Relaxed structures from a DFT study of F on O's site in amorphous In-Ga oxide (In:Ga = 1:2)

They can include metastable forms and reference structures, such as a clean host or a free molecule. Learned potentials proposed many of the starting structures, and made any amorphous part.

A periodic cell (FGa48In24O107, charge +1), relaxed in r2SCAN:
180
Lattice="12.9683 0 0 0 12.9683 0 0 0 12.9683" pbc="T T T"
O 11.028 10.192 0.127
O 6.546 12.569 0.092
In 8.741 5.978 0.265
In 10.296 3.037 0.503
O 10.361 7.24 0.527
Ga 4.358 2.475 0.744
O 3.553 11.19 0.657
Ga 4.808 12.508 0.7
O 12.182 4.941 0.841
In 3.697 5.85 0.752
Ga 1.29 11.684 0.849
Ga 8.055 0.386 0.979
O 5.346 8.897 0.964
O 9.282 11.974 0.958
Ga 0.888 4.185 1.119
O 1.081 9.865 1.097
Ga 12.598 1.171 1.222
O 12.447 12.28 1.204
Ga 7.264 9.115 1.33
O 1.724 0.362 1.474
Ga 11.759 6.603 1.549
O 6.002 2.254 1.639
Ga 6.778 3.958 1.614
O 8.726 4.278 1.614
O 7.708 7.221 1.672
Ga 11.052 11.154 1.744
O 10.867 1.654 1.885
O 5.413 5.335 1.907
O 3.108 7.482 1.988
O 0.503 2.667 2.103
O 3.296 2.516 2.249
O 2.147 5.09 2.172
O 4.584 0.01 2.51
Ga 4.415 8.627 2.543
O 8.757 9.383 2.518
O 6.537 10.746 2.496
O 0.099 7.311 2.594
Ga 2.851 0.809 2.803
Ga 0.469 9.305 2.836
O 7.963 0.519 2.851
O 11.658 9.707 2.918
O 10.443 6.264 2.986
Ga 8.983 7.651 3.096
Ga 1.792 6.806 3.204
In 8.366 11.339 3.303
O 10.425 11.867 3.41
O 6.928 4.139 3.541
Ga 5.185 11.465 3.496
Ga 6.17 5.983 3.552
O 1.203 10.985 3.584
In 10.215 1.002 3.718
In 6.133 1.417 3.673
In 3.373 4.026 3.704
In 8.993 4.551 3.729
O 5.548 7.792 3.74
O 4.019 10.076 3.705
Ga 0.22 2.624 3.941
O 1.666 8.491 4.077
O 12.413 1.003 4.203
O 7.961 6.461 4.241
O 9.887 2.916 4.473
O 2.484 0.441 4.559
O 12.338 4.108 4.573
O 2.331 5.682 4.673
Ga 11.221 6.569 4.671
O 4.411 2.443 4.76
O 4.879 5.283 4.792
Ga 2.342 10.06 4.815
O 5.823 12.527 4.821
O 10.005 8.012 4.894
In 10.91 10.07 4.873
O 1.788 3.072 4.98
In 0.595 12.449 4.961
O 8.887 10.611 5.211
O 7.061 2.2 5.347
O 12.871 6.535 5.339
Ga 0.796 4.846 5.565
In 5.316 8.656 5.61
O 9.561 0.444 5.668
O 10.106 5.491 5.746
Ga 3.005 1.69 5.892
In 5.718 3.667 5.935
Ga 8.729 6.851 6.035
O 3.367 9.179 6.112
O 12.463 9.225 6.079
In 10.898 3.532 6.241
Ga 3.578 6.017 6.216
O 1.555 11.116 6.288
O 11.884 11.761 6.303
O 7.45 8.234 6.408
Ga 8.26 1.476 6.469
Ga 0.488 7.739 6.632
Ga 7.884 10.026 6.561
O 6.073 10.353 6.623
Ga 10.915 0.256 6.871
O 4.886 7.11 6.948
In 5.452 12.303 6.919
O 11.887 1.819 7.028
O 3.864 4.356 7.046
O 7.592 5.694 7.021
O 1.943 6.532 7.037
O 4.33 1.065 7.214
O 0.173 4.143 7.208
O 1.702 1.167 7.267
O 9.175 2.818 7.308
Ga 0.023 10.544 7.407
O 7.346 0.275 7.566
Ga 2.944 9.749 7.79
O 6.115 3.239 7.965
O 9.572 7.707 8.032
O 3.646 11.447 7.994
Ga 0.445 2.368 8.055
O 12.508 6.916 8.12
In 6.607 7.22 8.144
O 1.232 9.033 8.093
O 8.749 10.525 8.11
In 7.996 4.162 8.35
Ga 2.349 12.73 8.397
O 10.047 12.962 8.506
Ga 4.684 4.527 8.703
In 1.217 5.398 8.663
Ga 10.795 6.546 8.754
Ga 9.978 9.349 8.824
O 11.769 9.714 8.769
Ga 8.257 12.207 8.811
O 10.038 4.92 8.871
O 0.794 11.714 8.902
In 5.084 1.57 9.134
O 3.996 8.984 9.17
O 6.185 11.747 9.238
O 1.381 3.425 9.434
O 6.088 5.614 9.353
Ga 0.012 8.32 9.497
O 12.706 1.391 9.623
O 3.236 5.495 9.559
Ga 5.404 10.109 9.621
O 6.721 8.729 9.652
O 3.242 0.523 9.87
Ga 11.116 0.516 9.885
O 4.6 3.318 10.12
O 8.245 3.554 10.306
O 1.168 6.976 10.259
O 11.463 7.163 10.436
In 3.272 7.408 10.409
Ga 10.139 3.996 10.472
F 10.241 2.005 10.579
O 12.072 4.127 10.594
Ga 0.148 11.389 10.64
O 6.407 1.19 10.731
O 9.537 9.241 10.653
O 8.332 12.133 10.685
O 11.394 12.032 10.93
Ga 0.066 2.566 11.047
O 0.183 9.546 11.05
In 2.82 3.816 11.054
Ga 7.813 8.541 11.157
Ga 6.507 12.299 11.154
In 6.067 5.428 11.404
O 5.273 10.709 11.391
Ga 2.557 0.558 11.587
Ga 7.459 2.498 11.582
O 7.737 6.758 11.563
In 12.732 5.771 11.693
O 1.722 2.163 11.82
O 4.493 6.625 11.938
O 1.4 12.076 11.893
In 11.111 8.485 12.039
O 2.889 8.817 11.972
In 9.538 11.132 12.024
O 9.966 4.613 12.177
O 1.544 4.874 12.438
Ga 1.154 8.858 12.54
O 12.117 2.105 12.62
O 6.866 4 12.623
O 7.823 9.654 12.604
O 4.041 0.927 12.704
Ga 4.284 9.801 12.686
O 4.08 3.984 12.778
O 8.575 1.767 12.858
O 12.919 7.513 12.856

A periodic cell (FGa48In24O107, charge +1), relaxed in HSE06:
180
Lattice="12.9683 0 0 0 12.9683 0 0 0 12.9683" pbc="T T T"
O 11.027 10.202 0.117
O 6.531 12.571 0.074
In 8.78 6 0.289
In 10.246 2.999 0.476
O 10.396 7.248 0.512
O 3.572 11.192 0.631
Ga 4.799 12.52 0.689
Ga 4.335 2.477 0.768
O 12.203 4.977 0.833
In 3.722 5.844 0.774
Ga 1.255 11.702 0.839
O 9.29 11.987 0.922
Ga 8.037 0.364 0.971
O 5.37 8.905 0.979
Ga 0.889 4.204 1.121
O 1.077 9.884 1.085
Ga 12.573 1.194 1.208
O 12.43 12.305 1.204
Ga 7.293 9.121 1.329
O 1.721 0.353 1.485
Ga 6.769 3.961 1.601
O 8.703 4.288 1.597
Ga 11.775 6.616 1.553
O 5.976 2.266 1.664
O 7.748 7.241 1.669
Ga 11.042 11.165 1.734
O 10.849 1.672 1.881
O 5.452 5.362 1.892
O 3.138 7.467 2.007
O 0.486 2.678 2.093
O 2.156 5.088 2.18
O 3.286 2.502 2.279
O 4.579 -0.001 2.503
O 8.766 9.386 2.539
O 6.556 10.742 2.521
O 0.123 7.329 2.577
Ga 4.445 8.613 2.554
O 7.942 0.497 2.841
Ga 2.85 0.789 2.81
Ga 0.484 9.31 2.827
O 11.679 9.741 2.929
O 10.448 6.27 2.984
Ga 8.981 7.652 3.115
Ga 1.806 6.808 3.208
In 8.368 11.331 3.326
O 10.403 11.875 3.39
O 6.927 4.136 3.529
Ga 5.188 11.462 3.491
Ga 6.157 5.949 3.578
O 1.225 10.976 3.572
In 10.21 0.998 3.701
In 6.127 1.409 3.673
In 3.336 4.001 3.73
In 8.974 4.552 3.703
O 4.034 10.067 3.696
O 5.544 7.763 3.768
Ga 0.208 2.61 3.929
O 1.669 8.49 4.081
O 12.403 0.992 4.196
O 7.961 6.449 4.248
O 9.858 2.914 4.431
O 2.455 0.433 4.561
O 12.319 4.081 4.587
O 2.316 5.67 4.685
Ga 11.207 6.545 4.679
O 4.378 2.42 4.78
O 4.861 5.232 4.796
Ga 2.356 10.054 4.813
O 5.787 12.537 4.82
O 10.003 7.995 4.897
In 10.916 10.047 4.87
In 0.578 12.421 4.922
O 1.765 3.058 4.966
O 8.915 10.602 5.22
O 12.86 6.522 5.34
O 7.03 2.192 5.352
Ga 0.78 4.827 5.556
In 5.331 8.657 5.617
O 9.574 0.469 5.657
O 10.097 5.471 5.741
Ga 2.986 1.658 5.899
In 5.66 3.613 5.968
Ga 8.73 6.84 6.045
O 3.397 9.204 6.112
O 12.454 9.218 6.082
In 10.859 3.5 6.193
Ga 3.576 6.013 6.223
O 1.541 11.111 6.259
O 11.891 11.768 6.291
O 7.46 8.229 6.425
Ga 8.246 1.463 6.456
Ga 0.48 7.732 6.63
Ga 7.904 10.014 6.565
O 6.101 10.361 6.577
Ga 10.929 0.267 6.857
O 4.903 7.101 6.926
In 5.456 12.291 6.922
O 11.885 1.843 7.018
O 1.962 6.572 7.043
O 3.86 4.369 7.076
O 7.623 5.712 7.073
O 4.346 1.055 7.223
O 0.236 4.154 7.214
O 1.72 1.194 7.3
O 9.155 2.818 7.281
Ga 0.032 10.545 7.393
O 7.359 0.243 7.545
Ga 2.956 9.744 7.793
O 6.109 3.251 7.984
O 9.617 7.713 8.028
O 3.631 11.452 7.975
Ga 0.447 2.396 8.059
O 12.525 6.914 8.127
In 6.598 7.205 8.147
O 1.239 9.049 8.085
O 8.767 10.517 8.11
In 8.003 4.147 8.349
Ga 2.345 12.73 8.407
O 10.057 0.004 8.49
Ga 4.682 4.53 8.733
In 1.252 5.419 8.654
Ga 10.814 6.546 8.766
Ga 10.002 9.346 8.825
O 11.786 9.719 8.766
Ga 8.274 12.198 8.798
O 10.029 4.935 8.895
O 0.791 11.727 8.895
In 5.045 1.567 9.146
O 4.008 8.977 9.174
O 6.189 11.714 9.225
O 6.07 5.625 9.38
O 1.349 3.466 9.468
Ga 0.03 8.331 9.491
O 12.689 1.427 9.613
O 3.24 5.506 9.578
Ga 5.428 10.08 9.633
O 6.737 8.7 9.659
O 3.236 0.505 9.883
Ga 11.114 0.533 9.874
O 4.551 3.297 10.113
O 8.239 3.547 10.3
O 1.188 6.992 10.251
O 11.486 7.181 10.437
In 3.283 7.407 10.428
Ga 10.127 4.013 10.486
F 10.228 2.007 10.577
O 12.047 4.154 10.633
Ga 0.146 11.397 10.627
O 6.395 1.176 10.706
O 9.557 9.24 10.653
O 8.333 12.121 10.67
O 11.397 12.044 10.907
Ga 0.05 2.593 11.044
O 0.206 9.562 11.04
In 2.805 3.823 11.071
Ga 6.512 12.288 11.135
Ga 7.841 8.542 11.158
In 6.103 5.473 11.422
O 5.305 10.686 11.391
Ga 2.542 0.569 11.593
Ga 7.429 2.495 11.566
O 7.764 6.767 11.594
In 12.757 5.794 11.692
O 1.701 2.166 11.809
O 1.383 12.091 11.892
O 4.496 6.61 11.952
In 11.141 8.499 12.039
O 2.913 8.815 11.982
In 9.55 11.139 12.008
O 9.923 4.59 12.196
O 1.534 4.873 12.436
Ga 1.175 8.88 12.529
O 12.088 2.11 12.609
O 6.804 3.973 12.602
O 7.845 9.652 12.602
O 4.022 0.942 12.714
Ga 4.311 9.799 12.693
O 4.03 3.978 12.812
O 12.942 7.537 12.837
O 8.531 1.762 12.856

A periodic cell (FGa48In24O107, charge -1), relaxed in r2SCAN:
180
Lattice="12.9683 0 0 0 12.9683 0 0 0 12.9683" pbc="T T T"
In 10.169 2.88 0.091
O 11.028 10.094 0.071
O 6.489 12.485 0.077
In 8.686 6.214 0.413
O 3.496 11.21 0.579
In 3.649 5.853 0.729
Ga 4.756 12.504 0.69
Ga 4.333 2.457 0.809
O 12.244 5.016 0.76
Ga 1.242 11.739 0.811
O 9.333 11.986 0.854
Ga 7.998 0.273 0.984
O 5.311 8.965 0.992
Ga 12.491 1.211 1.143
Ga 0.924 4.246 1.092
O 1.089 9.92 1.058
O 12.394 12.307 1.161
O 10.223 7.467 1.339
O 8.61 4.366 1.386
Ga 7.213 9.231 1.403
O 1.719 0.367 1.496
Ga 6.695 3.918 1.607
Ga 11.752 6.475 1.74
Ga 11.007 11.134 1.68
O 10.762 1.754 1.758
O 5.947 2.195 1.752
O 7.552 7.316 1.825
O 0.456 2.694 1.993
O 3.122 7.459 2.017
O 5.246 5.228 2.058
O 2.118 5.084 2.246
O 3.282 2.496 2.332
O 8.742 9.506 2.541
O 6.545 10.791 2.539
O 4.549 12.931 2.511
O 0.164 7.333 2.553
Ga 4.414 8.605 2.564
Ga 2.843 0.785 2.827
Ga 0.512 9.307 2.777
O 7.95 0.481 2.855
O 11.717 9.772 2.873
Ga 9.131 7.761 2.998
O 10.733 5.754 3.172
Ga 1.809 6.793 3.251
In 8.357 11.376 3.446
O 10.41 11.891 3.361
O 7.012 4.13 3.476
In 9.085 4.46 3.474
Ga 6.284 6.011 3.539
Ga 5.17 11.474 3.52
In 10.257 1.026 3.629
O 1.248 10.996 3.562
In 6.146 1.423 3.742
In 3.571 4.102 3.659
O 4.044 10.057 3.741
O 5.579 7.794 3.751
Ga 0.306 2.636 3.852
O 12.466 1.011 4.052
O 1.699 8.511 4.055
O 8.135 6.391 4.187
O 9.887 2.908 4.465
O 2.52 0.445 4.596
O 12.411 4.044 4.616
O 2.479 5.687 4.7
O 10.159 7.965 4.665
O 4.495 2.502 4.819
Ga 11.305 6.458 4.763
In 10.98 10.03 4.819
Ga 2.341 10.069 4.825
O 1.862 3.089 4.927
O 5.058 5.319 4.866
In 0.605 12.466 4.905
O 5.833 12.521 4.851
O 0.054 6.498 5.274
O 8.979 10.559 5.271
O 7.123 2.226 5.379
O 9.582 0.456 5.607
Ga 0.909 4.785 5.56
In 5.309 8.665 5.601
Ga 3.06 1.736 5.883
In 5.85 3.73 6.021
Ga 8.729 6.679 5.998
O 10.285 5.581 6.066
O 3.367 9.194 6.128
O 12.494 9.182 6.053
In 10.949 3.506 6.192
O 11.9 11.741 6.198
Ga 3.64 6.026 6.251
O 7.519 8.134 6.343
O 1.55 11.139 6.263
Ga 8.323 1.48 6.484
Ga 0.523 7.699 6.634
Ga 7.955 9.916 6.585
O 6.149 10.312 6.591
Ga 10.933 0.216 6.815
O 11.941 1.761 6.904
O 7.604 5.551 7.039
O 4.918 7.157 6.97
In 5.498 12.263 6.973
O 3.927 4.352 7.06
O 1.995 6.524 7.071
O 4.356 1.034 7.222
O 0.219 4.115 7.198
O 1.754 1.229 7.268
O 9.257 2.811 7.351
Ga 0.017 10.553 7.357
O 7.399 0.252 7.551
Ga 2.928 9.74 7.81
Ga 0.429 2.361 8.026
O 9.557 7.714 8.045
O 3.64 11.438 7.993
O 6.181 3.236 8.053
O 12.517 6.849 8.062
In 6.686 7.19 8.11
O 1.213 9.048 8.062
O 8.745 10.46 8.144
Ga 2.372 12.762 8.37
O 10.085 12.881 8.435
In 8.127 4.098 8.505
Ga 4.673 4.551 8.736
In 1.16 5.416 8.685
O 11.764 9.813 8.71
Ga 10.809 6.567 8.76
O 0.785 11.806 8.836
Ga 8.304 12.17 8.779
Ga 10.011 9.313 8.886
In 5.053 1.609 9.133
O 9.936 5.045 9.235
O 3.943 8.975 9.202
O 6.15 11.701 9.185
O 5.948 5.75 9.345
O 1.317 3.427 9.471
Ga 0.019 8.434 9.511
O 12.553 1.508 9.565
O 3.167 5.465 9.553
O 6.708 8.715 9.621
Ga 5.382 10.068 9.593
O 3.213 0.571 9.871
Ga 10.996 0.588 9.89
O 4.595 3.348 10.165
O 1.183 7.042 10.251
O 11.53 7.489 10.283
In 3.302 7.359 10.449
F 9.784 1.79 10.463
O 7.855 3.873 10.549
Ga 0.148 11.491 10.577
O 8.3 12.057 10.645
O 6.358 1.119 10.69
O 12.105 4.303 10.714
O 9.456 9.222 10.686
O 0.388 9.692 10.928
O 11.374 12.066 10.876
Ga 0.034 2.655 10.979
Ga 10.162 4.497 11.028
In 2.801 3.878 11.085
Ga 6.489 12.241 11.125
Ga 7.709 8.575 11.183
In 6.171 5.297 11.34
O 5.276 10.642 11.37
Ga 2.522 0.652 11.593
Ga 7.302 2.458 11.603
In 12.807 5.953 11.719
O 7.559 6.832 11.725
O 1.669 2.25 11.836
O 4.526 6.477 11.91
In 9.615 11.121 11.941
O 1.356 12.19 11.873
O 10.271 6.134 12.021
O 2.876 8.709 12.059
In 10.812 8.234 12.205
O 12.057 1.915 12.43
O 1.627 5.07 12.474
Ga 1.081 8.945 12.478
O 4.02 0.949 12.711
O 6.493 3.787 12.706
O 7.826 9.642 12.661
Ga 4.235 9.79 12.679
O 12.782 7.671 12.847
O 8.383 1.669 12.854
O 3.869 3.924 12.901

A periodic cell (FGa48In24O107, charge -1), relaxed in HSE06:
180
Lattice="12.9683 0 0 0 12.9683 0 0 0 12.9683" pbc="T T T"
In 10.098 2.885 0.001
O 3.733 3.885 0.063
O 11.048 10.166 0.054
O 6.495 12.443 0.083
In 8.724 6.393 0.526
O 3.562 11.182 0.517
O 12.33 5.015 0.736
O 9.431 12.227 0.711
Ga 4.748 12.514 0.674
Ga 4.266 2.396 0.836
In 3.792 5.819 0.798
Ga 1.077 11.784 0.823
Ga 7.971 0.323 0.954
O 5.408 9.024 1.003
Ga 12.383 1.288 1.119
Ga 1.013 4.237 1.069
O 1.085 9.961 1.05
O 12.305 12.392 1.225
O 8.541 4.513 1.327
O 10.452 7.557 1.282
Ga 7.315 9.462 1.372
O 1.775 0.307 1.509
Ga 6.715 3.824 1.502
O 5.902 2.064 1.607
Ga 10.841 11.162 1.693
O 10.712 1.912 1.762
Ga 11.809 6.383 1.783
O 5.583 5.365 1.923
O 7.886 7.726 1.948
O 0.475 2.692 1.966
O 3.226 7.434 2.027
O 9.082 10.008 2.245
O 2.197 5.059 2.269
O 3.298 2.413 2.418
O 0.212 7.302 2.538
Ga 4.493 8.632 2.549
O 4.567 12.852 2.511
Ga 9.541 8.302 2.731
Ga 0.503 9.301 2.75
O 6.66 10.693 2.722
O 7.959 0.501 2.829
Ga 2.875 0.678 2.855
O 11.709 9.793 2.884
O 10.701 5.681 3.122
Ga 1.869 6.796 3.223
O 7.049 3.596 3.32
In 9.019 4.375 3.398
O 10.437 11.984 3.412
In 10.3 1.087 3.621
Ga 6.17 5.966 3.587
O 1.224 10.97 3.577
Ga 5.234 11.482 3.556
In 8.374 11.531 3.612
In 6.258 1.579 3.707
Ga 0.305 2.642 3.831
In 3.412 3.959 3.799
O 5.551 7.741 3.774
O 4.102 10.053 3.774
O 12.475 1.024 4.048
O 1.717 8.512 4.005
O 7.897 5.981 4.264
O 9.867 2.914 4.491
O 10.168 8.04 4.451
O 2.507 0.376 4.617
O 12.395 4.039 4.596
O 2.41 5.683 4.734
Ga 11.173 6.475 4.703
O 4.986 5.126 4.768
Ga 2.332 10.052 4.824
In 11.035 10.09 4.844
O 5.95 12.543 4.844
O 4.45 2.414 4.913
In 0.584 12.449 4.881
O 1.809 3.054 4.965
O 12.877 6.509 5.301
O 9.001 10.455 5.256
O 7.06 2.214 5.522
O 9.552 0.446 5.59
Ga 0.815 4.835 5.58
In 5.276 8.676 5.573
Ga 3.042 1.626 5.92
O 10.17 5.601 6.012
Ga 8.496 6.419 5.953
In 5.75 3.657 6.122
O 3.342 9.155 6.125
O 12.466 9.187 6.087
In 10.95 3.521 6.18
O 1.538 11.132 6.248
O 11.901 11.742 6.188
Ga 3.551 6.012 6.29
O 7.53 8.01 6.352
Ga 8.338 1.48 6.513
O 6.206 10.258 6.538
Ga 8.002 9.782 6.585
Ga 0.423 7.671 6.666
Ga 10.92 0.215 6.788
O 11.928 1.752 6.867
O 4.921 7.096 6.856
In 5.571 12.231 6.957
O 3.923 4.378 7.107
O 1.899 6.469 7.074
O 0.135 4.113 7.196
O 7.485 5.451 7.168
O 4.319 0.906 7.281
O 1.747 1.208 7.294
O 9.286 2.812 7.372
Ga 0.04 10.557 7.371
O 7.416 0.246 7.558
Ga 2.936 9.672 7.822
Ga 0.402 2.35 8.009
O 3.647 11.356 8.011
O 6.115 3.206 8.149
O 12.479 6.82 8.102
In 6.61 7.164 8.127
O 9.56 7.752 8.147
O 1.211 9.022 8.055
O 8.777 10.444 8.104
Ga 2.402 12.713 8.361
O 10.076 12.879 8.402
In 8.139 4.016 8.561
In 1.107 5.391 8.721
O 11.798 9.825 8.734
Ga 8.299 12.134 8.749
Ga 4.648 4.511 8.813
Ga 10.779 6.597 8.832
O 0.788 11.804 8.819
Ga 10.043 9.342 8.911
O 6.175 11.647 9.117
In 4.984 1.55 9.172
O 3.998 8.878 9.165
O 9.899 5.076 9.305
O 1.28 3.41 9.449
O 5.804 5.829 9.418
O 12.481 1.558 9.543
Ga 0.055 8.443 9.529
Ga 5.398 10.033 9.547
O 3.118 5.419 9.585
O 6.749 8.697 9.607
O 3.174 0.506 9.894
Ga 10.957 0.606 9.86
O 4.504 3.269 10.19
O 1.222 7.056 10.231
O 11.583 7.501 10.323
F 9.708 1.746 10.468
O 7.729 3.882 10.547
In 3.339 7.299 10.471
Ga 0.135 11.495 10.55
O 8.298 12.043 10.603
O 6.312 1.058 10.691
O 12.146 4.39 10.725
O 9.507 9.257 10.708
O 11.37 12.08 10.818
O 0.444 9.715 10.918
Ga 0.001 2.688 10.953
In 2.783 3.867 11.13
Ga 10.23 4.61 11.096
Ga 6.508 12.188 11.122
Ga 7.76 8.641 11.175
O 5.328 10.613 11.312
In 6.266 5.38 11.369
Ga 2.468 0.633 11.607
Ga 7.168 2.459 11.581
In 12.894 6.005 11.74
O 1.621 2.246 11.816
O 4.538 6.424 11.942
O 7.541 6.952 11.862
In 9.652 11.183 11.909
O 1.271 12.209 11.892
O 2.956 8.712 12.033
O 10.248 6.233 12.07
In 10.94 8.304 12.198
O 11.993 1.935 12.387
O 1.657 5.086 12.461
Ga 1.182 9 12.462
O 6.339 3.769 12.644
O 7.834 9.792 12.596
O 3.97 0.93 12.694
Ga 4.32 9.785 12.656
O 12.898 7.726 12.817
O 8.279 1.776 12.87
